Relaxed structures: I4/mcm Ta2Ni(101) on Fm-3m ZrO2(110)

3 cells of Ta2Ni(101) on 4 of ZrO2(110), with [010] along [1-1-2]; the film is strained by +4.9% and −4.0% in the plane and +0.0% along its normal. The learned potential PET-MAD placed the film on the substrate, for up to three pairs of terminations. DFT then relaxed up to 6 Å on each side of the interface, with the rest of the substrate held and the rest of the film rigid, and the same atoms of each slab alone.

The interface (21 Ni, 88 O, 42 Ta and 44 Zr atoms), relaxed in r2SCAN+rVV10:
195
Lattice="3.5926 5.0807 0 -10.7778 5.0807 0 0 0 46.08" pbc="T T F"
O -1.796 1.227 6.942
O -5.39 3.863 6.942
O -1.797 3.863 6.942
O 1.796 3.863 6.942
O -8.981 6.308 6.942
O -5.389 6.308 6.942
O -1.796 6.308 6.942
O -5.39 8.944 6.942
Zr -7.185 5.079 7.206
Zr -3.592 5.079 7.206
Zr 0.001 5.079 7.206
Zr -7.185 10.16 7.206
Zr -5.387 2.539 8.596
Zr -1.795 2.539 8.596
Zr -8.98 7.62 8.596
Zr -5.387 7.62 8.596
O 0.001 1.272 8.779
O -7.184 3.796 8.778
O -3.591 3.796 8.778
O 0.002 3.796 8.778
O -7.185 6.353 8.779
O -3.592 6.353 8.779
O 0.001 6.353 8.779
O -7.184 8.877 8.778
Zr 0 0 10.646
O -1.796 1.271 10.573
O -5.389 3.819 10.573
O -1.796 3.819 10.573
O 1.797 3.819 10.573
Zr -7.186 5.081 10.646
Zr -3.593 5.081 10.646
Zr 0 5.081 10.646
O -8.981 6.352 10.573
O -5.388 6.352 10.573
O -1.796 6.352 10.573
O -5.389 8.9 10.573
O 0 1.27 12.361
Zr -5.389 2.54 12.361
Zr -1.796 2.54 12.361
Zr 1.796 2.54 12.361
O -7.185 3.811 12.361
O -3.593 3.811 12.361
O 0 3.811 12.361
O -7.185 6.351 12.361
O -3.593 6.351 12.361
O 0 6.351 12.361
Zr -5.389 7.621 12.361
O -7.185 8.891 12.361
Zr 0 0 14.157
O -1.796 1.27 14.157
O -5.389 3.811 14.157
O -1.796 3.81 14.157
O 1.796 3.811 14.157
Zr -7.185 5.081 14.157
Zr -3.593 5.081 14.157
Zr 0 5.081 14.157
O -8.982 6.351 14.157
O -5.389 6.351 14.157
O -1.796 6.351 14.157
O -5.389 8.891 14.157
O 0 1.27 15.954
Zr -5.389 2.54 15.954
Zr -1.796 2.54 15.954
Zr 1.796 2.54 15.954
O -7.185 3.811 15.954
O -3.593 3.811 15.954
O 0 3.811 15.954
O -7.185 6.351 15.954
O -3.593 6.351 15.954
O 0 6.351 15.954
Zr -5.389 7.621 15.954
O -7.185 8.891 15.954
Zr 0 0 17.75
O -1.796 1.27 17.75
O -5.389 3.811 17.75
O -1.796 3.81 17.75
O 1.796 3.811 17.75
Zr -7.185 5.081 17.75
Zr -3.593 5.081 17.75
Zr 0 5.081 17.75
O -8.982 6.351 17.75
O -5.389 6.351 17.75
O -1.796 6.351 17.75
O -5.389 8.891 17.75
O 0 1.27 19.546
Zr -5.389 2.54 19.546
Zr -1.796 2.54 19.546
Zr 1.796 2.54 19.546
O -7.185 3.811 19.546
O -3.593 3.811 19.546
O 0 3.811 19.546
O -7.185 6.351 19.546
O -3.593 6.351 19.546
O 0 6.351 19.546
Zr -5.389 7.621 19.546
O -7.185 8.891 19.546
O -1.823 1.288 21.307
O -5.484 3.843 21.342
O 1.787 3.839 21.347
Zr -7.226 5.029 21.313
Zr 0.008 5.145 21.283
O -8.999 6.34 21.283
O -5.28 6.376 21.332
Zr 0.02 0.032 21.36
Zr -3.616 5.074 21.437
O -1.846 6.375 21.352
O -5.438 8.884 21.36
O -1.565 3.805 21.518
O -3.638 3.578 22.896
O -7.108 6.286 22.945
O 0.007 1.441 23.052
Zr -1.962 2.418 23.146
O -0.049 6.199 23.142
Zr -5.392 7.473 23.148
Zr -8.847 7.612 23.073
O -7.305 3.697 23.212
Zr -1.827 7.599 23.163
O -3.675 6.183 23.308
O -7.084 8.953 23.352
O 0.911 3.924 23.963
O -1.71 3.93 24.686
O -5.274 4.024 24.778
O -8.795 6.436 24.771
Zr 0.238 0.344 24.93
Zr -7.202 4.978 24.937
O -1.702 1.316 24.959
O -1.734 6.502 25.019
O -5.901 6.619 25.098
Zr 0.032 5.253 25.209
Zr -3.447 5.072 25.343
O -5.43 9.074 25.543
O 2.799 4.223 26.394
Ta -5.628 2.83 26.512
Ta -1.357 2.802 26.465
Ta -6.849 7.658 26.554
Ta -4.532 8.652 27.519
Ta 1.13 3.35 27.569
Ta -3.513 3.46 27.877
Ni -8.294 6.138 27.854
Ni 1.076 6.106 27.877
Ni -3.502 6.206 27.866
Ta -0.023 0.208 28.241
Ta -5.87 5.325 28.245
Ta -1.174 5.251 28.261
Ta -1.079 2.66 29.444
Ta -7.054 7.818 29.496
Ta -2.286 7.847 29.503
Ni 1.307 1.956 29.771
Ni -4.674 7.111 29.804
Ni -3.495 1.94 29.913
Ta 1.361 4.662 30.086
Ta -8.228 4.729 30.15
Ta -3.437 4.775 30.246
Ta 0.101 0.255 31.354
Ta -1.078 5.323 31.424
Ta -5.894 5.362 31.392
Ni -4.645 2.98 31.745
Ni 0.153 2.957 31.702
Ni -5.826 8.06 31.726
Ta -2.24 2.187 32.1
Ta -8.228 7.267 32.1
Ta -3.437 7.267 32.1
Ta -8.182 4.683 33.265
Ta -3.392 4.683 33.265
Ta 1.399 4.683 33.265
Ni -5.775 3.906 33.636
Ni -0.985 3.906 33.636
Ni -6.973 8.987 33.636
Ta 0.262 1.541 33.962
Ta -5.726 6.622 33.962
Ta -0.936 6.622 33.962
Ta -2.199 2.136 35.171
Ta -8.187 7.217 35.171
Ta -3.397 7.217 35.171
Ni -6.944 4.873 35.524
Ni -2.153 4.873 35.524
Ni 2.637 4.873 35.524
Ta -4.545 4.09 35.861
Ta 0.245 4.09 35.861
Ta -5.742 9.17 35.861
Ta 0.229 1.503 37.124
Ta -5.758 6.583 37.124
Ta -0.968 6.583 37.124
Ni -8.093 5.788 37.449
Ni -3.303 5.788 37.449
Ni 1.488 5.788 37.449
Ta -6.868 3.376 37.659
Ta -2.078 3.376 37.659
Ta -8.066 8.457 37.659
Ta -4.536 4.137 38.721
Ta 0.254 4.137 38.721
Ta -5.733 9.217 38.721
Ni -3.355 1.878 39.198
Ni -9.342 6.958 39.198
Ni -4.552 6.958 39.198

The strained slab of I4/mcm Ta2Ni(101) alone (21 Ni and 42 Ta atoms), relaxed in r2SCAN+rVV10:
63
Lattice="3.5926 5.0807 0 -10.7778 5.0807 0 0 0 25.6" pbc="T T F"
Ta -1.128 2.753 6.537
Ta -7.116 7.834 6.536
Ta -2.326 7.834 6.536
Ta -3.558 3.476 7.524
Ta 1.233 3.477 7.524
Ta -4.755 8.557 7.524
Ni -8.322 6.094 7.716
Ni -3.532 6.093 7.716
Ni 1.259 6.094 7.716
Ta 0.077 0.203 8.003
Ta -5.911 5.284 8.003
Ta -1.121 5.284 8.002
Ta -1.071 2.711 9.306
Ta -7.059 7.791 9.306
Ta -2.269 7.791 9.306
Ni -3.483 1.919 9.639
Ni 1.307 1.919 9.639
Ni -4.681 6.999 9.639
Ta -8.233 4.666 10.009
Ta -3.443 4.666 10.009
Ta 1.347 4.666 10.009
Ta 0.096 0.219 11.211
Ta -5.891 5.3 11.21
Ta -1.101 5.3 11.21
Ni -4.635 2.918 11.551
Ni 0.155 2.918 11.551
Ni -5.833 7.999 11.551
Ta -2.241 2.131 11.924
Ta -8.229 7.211 11.924
Ta -3.439 7.212 11.924
Ta -8.183 4.627 13.089
Ta -3.393 4.627 13.089
Ta 1.397 4.627 13.089
Ni -5.776 3.85 13.46
Ni -0.986 3.85 13.46
Ni -6.974 8.931 13.46
Ta 0.261 1.485 13.786
Ta -5.727 6.566 13.786
Ta -0.937 6.566 13.786
Ta -2.2 2.08 14.994
Ta -8.188 7.161 14.994
Ta -3.398 7.161 14.994
Ni -6.945 4.817 15.347
Ni -2.155 4.817 15.347
Ni 2.636 4.817 15.347
Ta -4.546 4.034 15.684
Ta 0.244 4.034 15.684
Ta -5.744 9.114 15.684
Ta 0.228 1.447 16.948
Ta -5.759 6.528 16.948
Ta -0.969 6.528 16.948
Ni -8.094 5.733 17.272
Ni -3.304 5.733 17.272
Ni 1.487 5.733 17.272
Ta -6.87 3.32 17.482
Ta -2.079 3.32 17.482
Ta -8.067 8.401 17.482
Ta -4.537 4.081 18.544
Ta 0.253 4.081 18.544
Ta -5.734 9.162 18.544
Ni -3.356 1.822 19.022
Ni -9.343 6.902 19.022
Ni -4.553 6.902 19.022

The interface (21 Ni, 88 O, 42 Ta and 44 Zr atoms), relaxed in r2SCAN+rVV10:
195
Lattice="3.5926 5.0807 0 -10.7778 5.0807 0 0 0 44.8" pbc="T T F"
O -1.796 1.227 6.507
O -5.39 3.863 6.506
O -1.797 3.863 6.506
O 1.796 3.863 6.506
O -8.981 6.308 6.507
O -5.389 6.308 6.507
O -1.796 6.308 6.507
O -5.39 8.944 6.506
Zr -7.185 5.079 6.77
Zr -3.592 5.079 6.77
Zr 0.001 5.079 6.77
Zr -7.185 10.16 6.77
Zr -5.387 2.539 8.161
Zr -1.795 2.539 8.161
Zr -8.98 7.62 8.161
Zr -5.387 7.62 8.161
O 0.001 1.272 8.343
O -7.184 3.796 8.342
O -3.591 3.796 8.342
O 0.002 3.796 8.342
O -7.185 6.353 8.343
O -3.592 6.353 8.343
O 0.001 6.353 8.343
O -7.184 8.877 8.342
O -1.796 1.271 10.137
O -5.389 3.819 10.137
O -1.796 3.819 10.137
O 1.797 3.819 10.137
O -8.981 6.352 10.137
O -5.388 6.352 10.137
O -1.796 6.352 10.137
O -5.389 8.9 10.137
Zr 0 0 10.21
Zr -7.186 5.081 10.21
Zr -3.593 5.081 10.21
Zr 0 5.081 10.21
O 0 1.27 11.926
Zr -5.389 2.54 11.926
Zr -1.796 2.54 11.926
Zr 1.796 2.54 11.926
O -7.185 3.811 11.926
O -3.593 3.811 11.926
O 0 3.811 11.926
O -7.185 6.351 11.926
O -3.593 6.351 11.926
O 0 6.351 11.926
Zr -5.389 7.621 11.926
O -7.185 8.891 11.926
Zr 0 0 13.722
O -1.796 1.27 13.722
O -5.389 3.811 13.722
O -1.796 3.81 13.722
O 1.796 3.811 13.722
Zr -7.185 5.081 13.722
Zr -3.593 5.081 13.722
Zr 0 5.081 13.722
O -8.982 6.351 13.722
O -5.389 6.351 13.722
O -1.796 6.351 13.722
O -5.389 8.891 13.722
O 0 1.27 15.518
Zr -5.389 2.54 15.518
Zr -1.796 2.54 15.518
Zr 1.796 2.54 15.518
O -7.185 3.811 15.518
O -3.593 3.811 15.518
O 0 3.811 15.518
O -7.185 6.351 15.518
O -3.593 6.351 15.518
O 0 6.351 15.518
Zr -5.389 7.621 15.518
O -7.185 8.891 15.518
Zr 0 0 17.314
O -1.796 1.27 17.314
O -5.389 3.811 17.314
O -1.796 3.81 17.314
O 1.796 3.811 17.314
Zr -7.185 5.081 17.314
Zr -3.593 5.081 17.314
Zr 0 5.081 17.314
O -8.982 6.351 17.314
O -5.389 6.351 17.314
O -1.796 6.351 17.314
O -5.389 8.891 17.314
O 0 1.27 19.111
Zr -5.389 2.54 19.111
Zr -1.796 2.54 19.111
Zr 1.796 2.54 19.111
O -7.185 3.811 19.111
O -3.593 3.811 19.111
O 0 3.811 19.111
O -7.185 6.351 19.111
O -3.593 6.351 19.111
O 0 6.351 19.111
Zr -5.389 7.621 19.111
O -7.185 8.891 19.111
O -1.754 6.27 20.84
O -1.835 1.2 20.943
O -5.415 3.754 20.935
O 1.85 3.764 20.879
Zr -7.201 5.069 20.887
Zr -3.545 5.087 20.941
Zr -0.001 5.074 20.914
Zr 3.568 5.079 20.918
O -9.008 6.319 20.891
O -5.351 6.294 20.918
O -5.475 8.861 20.898
O -1.756 3.733 20.957
O -7.177 6.43 22.558
O -3.49 6.447 22.617
Zr -8.968 7.598 22.593
O 0.011 1.361 22.684
Zr -5.415 2.561 22.655
O -7.327 3.888 22.675
O -3.576 3.89 22.739
Zr -5.347 7.553 22.71
Zr -1.835 2.534 22.79
O 0.144 3.9 22.769
O -0.098 6.44 22.764
O -7.261 8.939 22.945
O -5.313 6.287 24.304
O -5.521 3.649 24.423
Zr -7.103 5.168 24.372
O -1.813 1.193 24.532
Zr -0.093 5.12 24.514
Zr -10.56 5.268 24.536
O -8.842 6.584 24.465
O -1.769 3.657 24.556
Zr -3.69 4.972 24.643
O -1.925 6.259 24.82
O -5.277 9.114 24.935
O 1.256 3.787 25.386
Ta -5.767 2.743 26.298
Ta -1.749 2.428 26.358
Ta -8.324 7.418 26.368
Ni -6.296 5.288 26.824
Ni -1.556 5.284 26.823
Ni -0.264 0.282 26.932
Ta -8.693 4.397 27
Ta 0.885 4.508 27.328
Ta -3.913 4.511 27.505
Ta -3.89 1.877 28.389
Ta 0.836 1.911 28.443
Ta -5.154 7.078 28.385
Ni -7.535 6.225 28.648
Ni -2.725 6.319 28.685
Ni -1.529 1.153 28.76
Ta -7.475 8.866 28.939
Ta -1.468 3.836 28.973
Ta -6.301 3.869 29.009
Ta -8.75 4.492 30.232
Ta -3.943 4.504 30.318
Ta 0.842 4.504 30.284
Ni -2.694 2.135 30.622
Ni -8.67 7.201 30.61
Ni -3.895 7.218 30.603
Ta -6.292 6.442 30.945
Ta -0.3 1.354 31.017
Ta -1.509 6.439 30.983
Ta -6.235 3.829 32.146
Ta -1.445 3.828 32.146
Ta -7.432 8.909 32.146
Ni -3.828 3.052 32.517
Ni 0.962 3.052 32.517
Ni -5.026 8.133 32.517
Ta -8.569 5.768 32.843
Ta -3.779 5.768 32.843
Ta 1.011 5.768 32.843
Ta -0.246 1.303 34.057
Ta -6.233 6.384 34.057
Ta -1.443 6.384 34.057
Ni -4.997 4.005 34.395
Ni -0.207 4.005 34.395
Ni -6.195 9.085 34.395
Ta -2.599 3.206 34.767
Ta 2.191 3.206 34.767
Ta -3.797 8.286 34.767
Ta -8.535 5.698 35.921
Ta -3.745 5.698 35.921
Ta 1.045 5.698 35.921
Ni -6.165 4.94 36.258
Ni -1.375 4.94 36.258
Ni 3.415 4.94 36.258
Ta -4.929 2.579 36.632
Ta -0.139 2.579 36.632
Ta -6.127 7.66 36.632
Ta -2.607 3.17 37.758
Ta 2.183 3.17 37.758
Ta -3.805 8.251 37.758
Ni -1.426 0.797 38.165
Ni -7.414 5.877 38.165
Ni -2.623 5.877 38.165
Ta -9.787 5.148 38.33
Ta -4.996 5.148 38.33
Ta -0.206 5.148 38.33

The strained slab of I4/mcm Ta2Ni(101) alone (21 Ni and 42 Ta atoms), relaxed in r2SCAN+rVV10:
63
Lattice="3.5926 5.0807 0 -10.7778 5.0807 0 0 0 25.6" pbc="T T F"
Ta -1.631 2.482 6.954
Ni -6.429 5.245 7.038
Ni -1.638 5.244 7.039
Ni 3.152 5.245 7.039
Ta -7.618 7.563 6.954
Ta -2.83 7.561 6.954
Ta -8.827 4.506 7.571
Ta -4.038 4.506 7.57
Ta 0.753 4.506 7.571
Ta -3.995 1.946 8.643
Ta 0.796 1.946 8.643
Ta -5.192 7.026 8.643
Ni -1.586 1.152 8.988
Ni -7.573 6.232 8.988
Ni -2.783 6.232 8.988
Ta -6.323 3.887 9.29
Ta -1.533 3.887 9.29
Ta -7.521 8.968 9.29
Ta -8.777 4.509 10.566
Ta -3.987 4.508 10.566
Ta 0.804 4.509 10.566
Ni -2.726 2.136 10.882
Ni -8.713 7.217 10.882
Ni -3.923 7.217 10.882
Ta -0.332 1.371 11.264
Ta -6.319 6.451 11.264
Ta -1.529 6.451 11.264
Ta -6.264 3.836 12.428
Ta -1.474 3.836 12.428
Ta -7.462 8.917 12.428
Ni -3.858 3.059 12.799
Ni 0.933 3.059 12.799
Ni -5.055 8.14 12.799
Ta -8.598 5.776 13.125
Ta -3.808 5.776 13.125
Ta 0.982 5.776 13.125
Ta -0.275 1.311 14.338
Ta -6.263 6.392 14.338
Ta -1.473 6.392 14.338
Ni -5.026 4.012 14.676
Ni -0.236 4.012 14.676
Ni -6.224 9.093 14.676
Ta -2.629 3.213 15.048
Ta 2.162 3.213 15.048
Ta -3.826 8.294 15.048
Ta -8.564 5.706 16.203
Ta -3.774 5.706 16.203
Ta 1.016 5.706 16.203
Ni -6.195 4.948 16.539
Ni -1.404 4.948 16.539
Ni 3.386 4.948 16.539
Ta -4.959 2.587 16.913
Ta -0.169 2.587 16.913
Ta -6.156 7.667 16.913
Ta -2.637 3.178 18.04
Ta 2.154 3.178 18.04
Ta -3.834 8.258 18.04
Ni -1.455 0.804 18.446
Ni -7.443 5.885 18.446
Ni -2.653 5.885 18.446
Ta -9.816 5.156 18.612
Ta -5.026 5.156 18.612
Ta -0.236 5.156 18.612

The interface (21 Ni, 88 O, 42 Ta and 44 Zr atoms), relaxed in r2SCAN+rVV10:
195
Lattice="3.5926 5.0807 0 -10.7778 5.0807 0 0 0 46.08" pbc="T T F"
O -1.796 1.227 7.105
O -5.39 3.863 7.105
O -1.797 3.863 7.105
O 1.796 3.863 7.105
O -8.981 6.308 7.105
O -5.389 6.308 7.105
O -1.796 6.308 7.105
O -5.39 8.944 7.105
Zr -7.185 5.079 7.368
Zr -3.592 5.079 7.368
Zr 0.001 5.079 7.368
Zr -7.185 10.16 7.368
Zr -5.387 2.539 8.759
Zr -1.795 2.539 8.759
Zr -8.98 7.62 8.759
Zr -5.387 7.62 8.759
O 0.001 1.272 8.942
O -7.184 3.796 8.941
O -3.591 3.796 8.941
O 0.002 3.796 8.941
O -7.185 6.353 8.942
O -3.592 6.353 8.942
O 0.001 6.353 8.942
O -7.184 8.877 8.941
O -1.796 1.271 10.735
O -5.389 3.819 10.736
O -1.796 3.819 10.736
O 1.797 3.819 10.736
O -8.981 6.352 10.735
O -5.388 6.352 10.735
O -1.796 6.352 10.735
O -5.389 8.9 10.736
Zr 0 0 10.809
Zr -7.186 5.081 10.809
Zr -3.593 5.081 10.809
Zr 0 5.081 10.809
O 0 1.27 12.524
Zr -5.389 2.54 12.524
Zr -1.796 2.54 12.524
Zr 1.796 2.54 12.524
O -7.185 3.811 12.524
O -3.593 3.811 12.524
O 0 3.811 12.524
O -7.185 6.351 12.524
O -3.593 6.351 12.524
O 0 6.351 12.524
Zr -5.389 7.621 12.524
O -7.185 8.891 12.524
Zr 0 0 14.32
O -1.796 1.27 14.32
O -5.389 3.811 14.32
O -1.796 3.81 14.32
O 1.796 3.811 14.32
Zr -7.185 5.081 14.32
Zr -3.593 5.081 14.32
Zr 0 5.081 14.32
O -8.982 6.351 14.32
O -5.389 6.351 14.32
O -1.796 6.351 14.32
O -5.389 8.891 14.32
O 0 1.27 16.117
Zr -5.389 2.54 16.117
Zr -1.796 2.54 16.117
Zr 1.796 2.54 16.117
O -7.185 3.811 16.117
O -3.593 3.811 16.117
O 0 3.811 16.117
O -7.185 6.351 16.117
O -3.593 6.351 16.117
O 0 6.351 16.117
Zr -5.389 7.621 16.117
O -7.185 8.891 16.117
Zr 0 0 17.913
O -1.796 1.27 17.913
O -5.389 3.811 17.913
O -1.796 3.81 17.913
O 1.796 3.811 17.913
Zr -7.185 5.081 17.913
Zr -3.593 5.081 17.913
Zr 0 5.081 17.913
O -8.982 6.351 17.913
O -5.389 6.351 17.913
O -1.796 6.351 17.913
O -5.389 8.891 17.913
O 0 1.27 19.709
Zr -5.389 2.54 19.709
Zr -1.796 2.54 19.709
Zr 1.796 2.54 19.709
O -7.185 3.811 19.709
O -3.593 3.811 19.709
O 0 3.811 19.709
O -7.185 6.351 19.709
O -3.593 6.351 19.709
O 0 6.351 19.709
Zr -5.389 7.621 19.709
O -7.185 8.891 19.709
O -1.812 1.423 21.443
O -5.44 9.019 21.426
Zr -0.005 0.063 21.518
O -5.405 3.941 21.514
O 1.869 3.944 21.546
Zr -3.563 5.074 21.507
Zr 0.03 5.113 21.465
O -5.357 6.441 21.53
O -1.79 6.478 21.482
O -1.783 3.938 21.559
Zr -7.223 5.033 21.559
O -9.016 6.484 21.61
O -7.3 3.587 23.162
O 0.054 6.157 23.233
Zr -5.385 7.56 23.214
Zr -1.82 2.576 23.291
O -3.667 3.622 23.275
O 0.096 3.56 23.267
Zr -1.859 7.646 23.32
O -0.37 1.051 23.388
O -3.403 6.13 23.374
O -7.163 6.193 23.411
Zr -8.763 7.682 23.354
O -7.007 8.793 23.433
O -5.621 4.142 24.863
O -1.852 4.133 24.886
Zr 0.025 4.938 24.914
O -9.118 6.427 25.035
Zr -3.779 4.988 25.078
O -5.161 6.653 25.066
O 1.891 3.874 25.184
Zr -0.215 0.324 25.302
O -1.195 6.812 25.297
O -2.097 1.488 25.366
Zr -7.234 5.371 25.526
O -5.437 9.158 25.983
Ni -5.909 2.889 26.423
Ni -1.126 2.947 26.433
Ni -7.149 8.147 26.489
Ta -3.516 2.074 26.922
Ta 1.343 2.362 26.906
Ta -4.791 7.311 26.945
Ta -9.462 4.81 28.023
Ta -4.738 4.679 28.091
Ta -0.001 4.67 28.139
Ni -7.073 3.9 28.338
Ni -2.38 3.863 28.332
Ni 2.511 4.024 28.379
Ta -7.076 6.58 28.53
Ta -1.012 1.522 28.586
Ta -2.332 6.532 28.556
Ta -3.542 2.138 29.897
Ta 1.28 2.2 29.91
Ta -4.726 7.249 29.899
Ni -8.245 4.889 30.224
Ni -3.476 4.883 30.249
Ni 1.335 4.902 30.277
Ta -1.093 4.114 30.638
Ta -7.053 9.221 30.63
Ta -5.881 4.109 30.656
Ta -1.017 1.514 31.77
Ta -7.008 6.587 31.759
Ta -2.22 6.58 31.77
Ni -9.391 5.812 32.154
Ni -4.6 5.812 32.154
Ni 0.19 5.812 32.154
Ta -3.353 3.448 32.48
Ta 1.437 3.448 32.48
Ta -4.551 8.529 32.48
Ta -5.799 4.082 33.718
Ta -1.009 4.082 33.718
Ta -6.997 9.163 33.718
Ni 0.223 1.704 34.037
Ni -5.765 6.785 34.037
Ni -0.975 6.785 34.037
Ta -8.151 5.991 34.4
Ta -3.36 5.991 34.4
Ta 1.43 5.991 34.4
Ta -3.324 3.406 35.547
Ta 1.466 3.406 35.547
Ta -4.522 8.487 35.547
Ni -0.935 2.62 35.946
Ni -6.922 7.701 35.946
Ni -2.132 7.701 35.946
Ta -10.452 5.355 36.246
Ta -5.662 5.355 36.246
Ta -0.872 5.355 36.246
Ta -8.128 6.022 37.603
Ta -3.338 6.022 37.603
Ta 1.452 6.022 37.603
Ni -6.887 3.601 37.843
Ni -2.097 3.601 37.843
Ni -8.085 8.681 37.843
Ta -4.43 2.848 38.079
Ta 0.36 2.848 38.079
Ta -5.628 7.928 38.079
Ta -10.477 5.328 39.037
Ta -5.687 5.328 39.037
Ta -0.897 5.328 39.037

The strained slab of I4/mcm Ta2Ni(101) alone (21 Ni and 42 Ta atoms), relaxed in r2SCAN+rVV10:
63
Lattice="3.5926 5.0807 0 -10.7778 5.0807 0 0 0 25.6" pbc="T T F"
Ni -5.864 2.903 6.526
Ni -1.074 2.903 6.526
Ni -7.062 7.983 6.526
Ta -3.529 2.081 7.04
Ta 1.261 2.08 7.04
Ta -4.727 7.161 7.04
Ta -9.531 4.574 8.08
Ta -4.741 4.574 8.08
Ta 0.049 4.574 8.08
Ni -7.126 3.838 8.337
Ni -2.336 3.838 8.337
Ni 2.455 3.838 8.337
Ta -1.081 1.386 8.55
Ta -2.279 6.467 8.55
Ta -7.069 6.467 8.55
Ta -3.538 2.073 9.901
Ta 1.252 2.073 9.901
Ta -4.736 7.154 9.901
Ni -8.272 4.79 10.238
Ni -3.482 4.79 10.238
Ni 1.308 4.79 10.238
Ta -5.897 4.027 10.639
Ta -1.107 4.027 10.639
Ta -7.094 9.108 10.639
Ta -1.044 1.415 11.751
Ta -7.032 6.495 11.751
Ta -2.242 6.495 11.751
Ni -9.415 5.719 12.145
Ni -4.625 5.719 12.145
Ni 0.165 5.719 12.145
Ta -3.378 3.354 12.471
Ta 1.412 3.354 12.471
Ta -4.576 8.435 12.471
Ta -5.824 3.988 13.71
Ta -1.034 3.988 13.71
Ta -7.021 9.069 13.71
Ni 0.198 1.611 14.028
Ni -5.79 6.692 14.028
Ni -1 6.692 14.028
Ta -8.175 5.898 14.391
Ta -3.385 5.898 14.391
Ta 1.405 5.898 14.391
Ta -3.349 3.313 15.538
Ta 1.441 3.313 15.538
Ta -4.547 8.394 15.538
Ni -0.959 2.527 15.938
Ni -6.947 7.607 15.938
Ni -2.157 7.607 15.938
Ta -10.477 5.261 16.238
Ta -5.686 5.261 16.238
Ta -0.896 5.261 16.238
Ta -8.153 5.928 17.595
Ta -3.363 5.928 17.595
Ta 1.427 5.928 17.595
Ni -6.912 3.507 17.834
Ni -2.122 3.507 17.834
Ni -8.11 8.588 17.834
Ta -4.455 2.754 18.071
Ta 0.335 2.754 18.071
Ta -5.652 7.835 18.071
Ta -10.502 5.234 19.029
Ta -5.712 5.234 19.029
Ta -0.922 5.234 19.029
